Relaxed structures: P41212 SiO2(001) on P-3m1 Pr2O2S(0001)

3 cells of SiO2(001) on 5 of Pr2O2S(0001), with [110] along [1-100]; the film is strained by −1.2% and −4.9% in the plane and +0.5% along its normal. The learned potential PET-MAD placed the film on the substrate, for up to three pairs of terminations. DFT then relaxed up to 6 Å on each side of the interface, with the rest of the substrate held and the rest of the film rigid, and the same atoms of each slab alone.

The interface (96 O, 30 Pr, 15 S and 33 Si atoms), relaxed in r2SCAN+rVV10:
174
Lattice="0 6.9228 0 -9.9923 -3.4614 0 0 0 51.84" pbc="T T F"
O -6 -1.157 6.761
O -7.999 2.304 6.761
O -4.002 2.304 6.761
O -0.005 2.304 6.761
O -2.003 5.766 6.761
Pr -7.999 -2.31 7.347
Pr -6.001 1.151 7.347
Pr -2.004 1.151 7.347
Pr -4.003 4.613 7.347
Pr -0.006 4.613 7.347
S -7.998 0.001 9.329
S -4.002 0.001 9.329
S -0.005 0.001 9.329
S -6 3.462 9.329
S -2.003 3.462 9.329
Pr -6.002 -1.156 11.298
Pr -8 2.305 11.298
Pr -4.003 2.305 11.298
Pr -0.006 2.305 11.298
Pr -2.005 5.766 11.298
O -7.994 -2.308 11.949
O -5.995 1.154 11.949
O -1.998 1.154 11.949
O -3.997 4.615 11.949
O 0 4.615 11.949
O -5.995 -1.154 13.723
O -7.994 2.308 13.723
O -3.997 2.308 13.723
O 0 2.308 13.723
O -1.998 5.769 13.723
Pr -7.994 -2.308 14.346
Pr -5.995 1.154 14.346
Pr -1.998 1.154 14.346
Pr -3.997 4.615 14.346
Pr 0 4.615 14.346
S -7.994 0 16.268
S -3.997 0 16.268
S 0 0 16.268
S -5.995 3.461 16.268
S -1.998 3.461 16.268
Pr -5.995 -1.154 18.191
Pr -7.994 2.308 18.191
Pr -3.997 2.308 18.191
Pr 0 2.308 18.191
Pr -1.998 5.769 18.191
O -7.994 -2.308 18.814
O -5.995 1.154 18.814
O -1.998 1.154 18.814
O -3.997 4.615 18.814
O 0 4.615 18.814
O -5.995 -1.154 20.588
O -7.994 2.308 20.588
O -3.997 2.308 20.588
O 0 2.308 20.588
O -1.998 5.769 20.588
Pr -7.995 -2.325 21.239
Pr -9.985 1.163 21.206
Pr -5.996 1.169 21.225
Pr -1.997 1.15 21.204
Pr -4.005 4.615 21.212
S -4.06 0.044 23.04
S -1.898 3.471 23.022
S -9.912 3.394 23.18
S -6.06 3.387 23.233
S -8.08 0.05 23.323
Pr -2.157 5.836 24.835
Pr -6.01 -1.186 25
Pr -0.14 2.109 25.102
Pr -3.7 2.578 25.103
O -1.976 1.04 25.43
O -4.108 4.833 25.466
Pr -7.839 1.934 25.675
O -5.478 1.045 25.842
O -7.993 -2.67 26.009
O -1.57 3.788 26.112
O -9.866 2.02 26.833
O -7.368 -0.435 26.942
Si -8.057 -1.804 27.399
Si -5.041 1.354 27.414
O -3.858 2.379 27.393
Si -1.182 4.708 27.401
O -9.636 -1.414 27.663
O -2.436 5.746 27.715
O -6.459 2.13 27.823
O -4.732 0.037 28.304
O -7.672 4.208 28.692
O -1.078 3.899 28.793
Si -3.579 -0.95 28.87
Si -0.329 2.518 29.084
Si -7.107 2.761 29.166
O -4.408 4.662 29.336
O -1.27 1.316 29.513
O -8.136 1.611 29.636
O -9.283 -0.647 30.28
O -2.897 -0.454 30.268
O -6.085 2.966 30.377
Si -4.805 3.904 30.697
Si -1.621 0.388 30.777
Si -8.223 0.463 30.783
O -6.92 -0.418 31.134
O -3.615 2.923 31.142
O -0.37 6.362 31.171
O -5.162 4.828 31.979
O -8.586 1.252 32.141
O -1.889 1.284 32.092
Si -6.109 -0.879 32.463
Si -9.44 2.582 32.463
Si -2.778 2.582 32.463
O -5.213 0.39 32.882
O -8.543 3.851 32.882
O -1.882 3.851 32.882
O -6.972 -1.251 33.774
O -3.641 2.211 33.774
O -0.31 5.672 33.774
Si -8.219 -2.182 34.186
Si -4.888 1.28 34.186
Si -1.557 4.741 34.186
O -9.449 -1.229 34.597
O -6.119 2.233 34.597
O -2.788 5.694 34.597
O -4.575 0.385 35.49
O -7.906 3.846 35.49
O -1.244 3.846 35.49
Si -3.653 -0.867 35.91
Si -6.984 2.595 35.91
Si -0.323 2.595 35.91
O -7.881 1.327 36.329
O -1.22 1.327 36.329
O -4.551 4.788 36.329
O -9.453 -0.493 37.221
O -2.792 -0.493 37.221
O -6.123 2.968 37.221
Si -8.205 0.435 37.632
Si -1.544 0.435 37.632
Si -4.875 3.897 37.632
O -6.976 -0.521 38.042
O -3.645 2.941 38.042
O -0.315 6.402 38.042
O -8.516 1.33 38.937
O -1.855 1.33 38.937
O -5.186 4.792 38.937
Si -6.109 -0.879 39.354
Si -9.44 2.582 39.354
Si -2.778 2.582 39.354
O -5.213 0.39 39.772
O -8.543 3.851 39.772
O -1.882 3.851 39.772
O -6.985 -1.228 40.666
O -3.654 2.233 40.666
O -0.323 5.695 40.666
Si -8.237 -2.163 41.065
Si -4.906 1.298 41.065
Si -1.575 4.759 41.065
O -9.488 -1.22 41.448
O -6.157 2.241 41.448
O -2.826 5.703 41.448
O -4.583 0.422 42.384
O -7.914 3.884 42.384
O -1.252 3.884 42.384
Si -3.686 -0.854 42.777
Si -7.016 2.607 42.777
Si -0.355 2.607 42.777
O -7.957 1.355 43.169
O -1.295 1.355 43.169
O -4.626 4.816 43.169
O -9.375 -0.566 44.038
O -2.714 -0.566 44.038
O -6.045 2.895 44.038
Si -7.929 0.107 44.184
Si -1.268 0.107 44.184
Si -4.599 3.568 44.184
O -6.736 -0.442 44.931
O -3.405 3.019 44.931
O -0.074 6.48 44.931

The strained slab of P41212 SiO2(001) alone (66 O and 33 Si atoms), relaxed in r2SCAN+rVV10:
99
Lattice="0 6.9228 0 -9.9923 -3.4614 0 0 0 33.6" pbc="T T F"
O -1.368 3.833 7.335
Si -2.156 3.994 8.617
O -6.517 -1.184 8.664
O -3.413 2.783 8.789
O -2.945 5.399 9.006
Si -7.817 -1.722 9.218
Si -4.521 1.833 9.244
O -9.228 -1.006 9.329
O -6.025 2.301 9.256
O -4.339 0.44 9.912
O -7.999 3.798 10.005
O -1.409 3.752 10.098
Si -3.627 -0.983 10.326
Si -7.048 2.598 10.496
Si -0.354 2.638 10.496
O -1.113 1.243 10.805
O -7.901 1.3 10.882
O -4.673 4.847 10.906
O -2.745 -0.587 11.63
O -6.188 2.989 11.809
O -9.559 -0.437 11.872
Si -1.543 0.379 12.091
Si -8.249 0.429 12.205
Si -4.917 3.92 12.195
O -7.012 -0.562 12.551
O -3.686 2.943 12.553
O -0.323 6.352 12.554
O -1.915 1.304 13.378
O -8.471 1.348 13.507
O -5.184 4.783 13.522
Si -6.123 -0.883 13.865
Si -9.454 2.578 13.865
Si -2.793 2.578 13.865
O -5.227 0.386 14.283
O -8.558 3.847 14.283
O -1.896 3.847 14.283
O -6.986 -1.255 15.175
O -3.656 2.207 15.175
O -0.325 5.668 15.175
Si -8.233 -2.186 15.587
Si -4.902 1.276 15.587
Si -1.571 4.737 15.587
O -9.464 -1.232 15.999
O -6.133 2.229 15.999
O -2.802 5.69 15.999
O -4.59 0.381 16.891
O -7.92 3.842 16.891
O -1.259 3.842 16.891
Si -3.668 -0.871 17.311
Si -6.999 2.591 17.311
Si -0.337 2.591 17.311
O -7.896 1.323 17.73
O -1.234 1.323 17.73
O -4.565 4.784 17.73
O -9.468 -0.497 18.622
O -2.806 -0.497 18.622
O -6.137 2.964 18.622
Si -8.22 0.431 19.034
Si -1.558 0.431 19.034
Si -4.889 3.893 19.034
O -6.991 -0.524 19.443
O -3.66 2.937 19.443
O -0.329 6.399 19.443
O -8.531 1.326 20.338
O -1.869 1.326 20.338
O -5.2 4.788 20.338
Si -6.123 -0.883 20.755
Si -9.454 2.578 20.755
Si -2.793 2.578 20.755
O -5.227 0.386 21.173
O -8.558 3.847 21.173
O -1.896 3.847 21.173
O -6.999 -1.232 22.068
O -3.669 2.23 22.068
O -0.338 5.691 22.068
Si -8.251 -2.167 22.466
Si -4.921 1.294 22.466
Si -1.59 4.755 22.466
O -9.502 -1.224 22.849
O -6.172 2.237 22.849
O -2.841 5.699 22.849
O -4.598 0.418 23.785
O -7.928 3.88 23.785
O -1.267 3.88 23.785
Si -3.7 -0.858 24.178
Si -7.031 2.603 24.178
Si -0.369 2.603 24.178
O -7.971 1.351 24.57
O -1.31 1.351 24.57
O -4.641 4.812 24.57
O -9.39 -0.57 25.439
O -2.728 -0.57 25.439
O -6.059 2.891 25.439
Si -7.944 0.103 25.585
Si -1.282 0.103 25.585
Si -4.613 3.565 25.585
O -6.75 -0.446 26.333
O -3.42 3.015 26.333
O -0.089 6.476 26.333

The interface (96 O, 30 Pr, 15 S and 33 Si atoms), relaxed in r2SCAN+rVV10:
174
Lattice="0 6.9228 0 -9.9923 -3.4614 0 0 0 53.76" pbc="T T F"
O -6 -1.157 7.169
O -7.999 2.304 7.169
O -4.002 2.304 7.169
O -0.005 2.304 7.169
O -2.003 5.766 7.169
Pr -7.999 -2.31 7.754
Pr -6.001 1.151 7.754
Pr -2.004 1.151 7.754
Pr -4.003 4.613 7.754
Pr -0.006 4.613 7.754
S -7.998 0.001 9.737
S -4.002 0.001 9.737
S -0.005 0.001 9.737
S -6 3.462 9.737
S -2.003 3.462 9.737
Pr -6.002 -1.156 11.705
Pr -8 2.305 11.705
Pr -4.003 2.305 11.705
Pr -0.006 2.305 11.705
Pr -2.005 5.766 11.705
O -7.994 -2.308 12.357
O -5.995 1.154 12.357
O -1.998 1.154 12.357
O -3.997 4.615 12.357
O 0 4.615 12.357
O -5.995 -1.154 14.13
O -7.994 2.308 14.13
O -3.997 2.308 14.13
O 0 2.308 14.13
O -1.998 5.769 14.13
Pr -7.994 -2.308 14.754
Pr -5.995 1.154 14.754
Pr -1.998 1.154 14.754
Pr -3.997 4.615 14.754
Pr 0 4.615 14.754
S -7.994 0 16.676
S -3.997 0 16.676
S 0 0 16.676
S -5.995 3.461 16.676
S -1.998 3.461 16.676
Pr -5.995 -1.154 18.598
Pr -7.994 2.308 18.598
Pr -3.997 2.308 18.598
Pr 0 2.308 18.598
Pr -1.998 5.769 18.598
O -7.994 -2.308 19.221
O -5.995 1.154 19.221
O -1.998 1.154 19.221
O -3.997 4.615 19.221
O 0 4.615 19.221
O -5.995 -1.154 20.995
O -7.994 2.308 20.995
O -3.997 2.308 20.995
O 0 2.308 20.995
O -1.998 5.769 20.995
Pr -7.996 -2.312 21.618
Pr -2.001 1.148 21.627
Pr -9.99 1.158 21.618
Pr -5.983 1.152 21.624
Pr -4.003 4.626 21.623
S -8.01 -0.055 23.545
S -3.988 0.025 23.547
S -2.023 3.463 23.543
S -9.959 -3.426 23.573
S -5.992 3.475 23.562
Pr -5.92 -1.096 25.401
Pr -7.915 2.22 25.396
Pr -0.211 2.389 25.458
Pr -1.96 5.681 25.556
Pr -3.916 2.406 25.689
O -9.773 1.189 25.94
O -5.998 1.082 26.038
O -4.088 4.761 26.003
O -2.025 0.994 26.103
O -8.134 -2.411 26.619
O -1.862 3.598 27.029
O -4.776 2.391 27.978
Si -8.681 -2.303 28.132
O -9.736 -1.05 28.139
Si -1.118 3.318 28.392
O -5.695 -0.336 28.637
O -9.336 3.219 28.644
Si -4.943 1.072 28.73
O -7.512 -2.064 29.243
O -2.024 2.361 29.332
O -0.762 4.623 29.32
Si -6.584 -0.954 29.898
Si -0.051 5.941 29.901
O -4.185 1.061 30.143
O -7.423 0.311 30.425
Si -3.157 2.312 30.437
O -1.061 0.085 30.597
O -3.966 3.689 30.56
O -9.062 2.097 31.15
O -5.755 -1.509 31.157
Si -7.872 1.175 31.714
O -2.471 1.957 31.849
Si -4.498 4.606 31.763
Si -1.154 1.019 31.915
O -9.876 -1.481 32.158
O -6.643 2.101 32.196
O -3.341 5.64 32.212
O -8.228 0.255 33.002
O -4.861 3.717 33.067
O -1.325 0.116 33.231
Si -9.068 -1.04 33.496
Si -5.737 2.422 33.496
Si -2.407 5.883 33.496
O -8.172 -2.309 33.915
O -4.841 1.152 33.915
O -1.51 4.614 33.915
O -9.931 -0.668 34.807
O -3.27 -0.668 34.807
O -6.601 2.793 34.807
Si -4.516 0.263 35.219
Si -7.847 3.724 35.219
Si -1.186 3.724 35.219
O -5.747 -0.69 35.63
O -9.078 2.771 35.63
O -2.417 2.771 35.63
O -7.534 -2.304 36.523
O -4.204 1.158 36.523
O -0.873 4.619 36.523
Si -6.613 -1.052 36.943
Si -9.943 2.409 36.943
Si -3.282 2.409 36.943
O -7.51 0.216 37.362
O -0.848 0.216 37.362
O -4.179 3.677 37.362
O -5.751 -1.426 38.254
O -9.082 2.036 38.254
O -2.421 2.036 38.254
Si -7.834 1.107 38.665
Si -1.173 1.107 38.665
Si -4.503 4.569 38.665
O -9.935 -1.399 39.075
O -6.605 2.063 39.075
O -3.274 5.524 39.075
O -8.145 0.212 39.97
O -1.483 0.212 39.97
O -4.814 3.674 39.97
Si -9.068 -1.04 40.387
Si -5.737 2.422 40.387
Si -2.407 5.883 40.387
O -8.172 -2.309 40.805
O -4.841 1.152 40.805
O -1.51 4.614 40.805
O -9.943 -0.686 41.698
O -3.282 -0.686 41.698
O -6.612 2.775 41.698
Si -4.53 0.249 42.102
Si -7.861 3.71 42.102
Si -1.199 3.71 42.102
O -5.788 -0.67 42.508
O -9.119 2.791 42.508
O -2.457 2.791 42.508
O -7.533 -2.328 43.412
O -4.202 1.133 43.412
O -0.872 4.595 43.412
Si -6.653 -1.034 43.818
Si -9.984 2.428 43.818
Si -3.322 2.428 43.818
O -7.567 0.235 44.213
O -0.906 0.235 44.213
O -4.237 3.696 44.213
O -5.789 -1.451 45.125
O -9.12 2.011 45.125
O -2.459 2.011 45.125
Si -8.595 0.521 45.428
Si -1.934 0.521 45.428
Si -5.264 3.983 45.428
O -9.066 -0.498 46.435
O -2.404 -0.498 46.435
O -5.735 2.964 46.435

The strained slab of P41212 SiO2(001) alone (66 O and 33 Si atoms), relaxed in r2SCAN+rVV10:
99
Lattice="0 6.9228 0 -9.9923 -3.4614 0 0 0 33.6" pbc="T T F"
O -5.193 1.212 7.14
O -1.009 4.333 7.235
Si -5.133 0.546 8.485
Si -1.098 3.461 8.466
O -9.918 -1.224 8.69
O -2.438 2.601 8.908
O -9.205 2.892 8.907
O -5.834 -0.838 8.964
Si -9.293 -2.473 9.373
O -4.415 1.128 9.824
O -0.884 4.387 9.929
O -7.885 -2.181 10.092
Si -3.373 2.338 10.15
Si -9.963 2.181 10.163
Si -6.716 -1.084 10.291
O -7.431 0.326 10.627
O -0.551 0.353 10.573
O -4.165 3.66 10.643
O -2.52 1.858 11.472
O -9.122 2.008 11.536
O -5.822 -1.506 11.566
Si -7.823 1.153 11.944
Si -1.174 1.15 11.922
Si -4.5 4.563 11.927
O -9.987 -1.302 12.34
O -6.629 2.15 12.342
O -3.292 5.566 12.332
O -8.097 0.21 13.226
O -1.395 0.161 13.165
O -4.755 3.671 13.253
Si -9.051 -1.024 13.633
Si -5.72 2.437 13.633
Si -2.389 5.899 13.633
O -8.155 -2.293 14.051
O -4.824 1.168 14.051
O -1.493 4.63 14.051
O -9.914 -0.653 14.943
O -3.253 -0.653 14.943
O -6.583 2.809 14.943
Si -4.499 0.278 15.355
Si -7.83 3.74 15.355
Si -1.168 3.74 15.355
O -5.73 -0.675 15.767
O -9.061 2.786 15.767
O -2.399 2.787 15.767
O -7.517 -2.288 16.66
O -4.186 1.173 16.66
O -0.856 4.635 16.66
Si -6.595 -1.037 17.079
Si -9.926 2.425 17.079
Si -3.265 2.425 17.079
O -7.493 0.231 17.499
O -0.831 0.231 17.499
O -4.162 3.693 17.499
O -5.734 -1.41 18.39
O -9.065 2.051 18.39
O -2.403 2.051 18.39
Si -7.817 1.123 18.802
Si -1.155 1.123 18.802
Si -4.486 4.584 18.802
O -9.918 -1.383 19.212
O -6.587 2.079 19.212
O -3.257 5.54 19.212
O -8.128 0.228 20.107
O -1.466 0.228 20.107
O -4.797 3.689 20.107
Si -9.051 -1.024 20.523
Si -5.72 2.437 20.523
Si -2.389 5.899 20.523
O -8.155 -2.293 20.942
O -4.824 1.168 20.942
O -1.493 4.63 20.942
O -9.926 -0.671 21.835
O -3.264 -0.671 21.835
O -6.595 2.791 21.835
Si -4.513 0.264 22.238
Si -7.844 3.726 22.238
Si -1.182 3.726 22.238
O -5.771 -0.654 22.645
O -9.101 2.807 22.645
O -2.44 2.807 22.645
O -7.516 -2.313 23.549
O -4.185 1.149 23.549
O -0.854 4.61 23.549
Si -6.636 -1.018 23.955
Si -9.966 2.443 23.955
Si -3.305 2.443 23.955
O -7.55 0.25 24.349
O -0.889 0.25 24.349
O -4.22 3.712 24.349
O -5.772 -1.435 25.262
O -9.103 2.026 25.262
O -2.441 2.026 25.262
Si -8.578 0.537 25.565
Si -1.916 0.537 25.565
Si -5.247 3.998 25.565
O -9.049 -0.482 26.571
O -2.387 -0.482 26.571
O -5.718 2.979 26.571
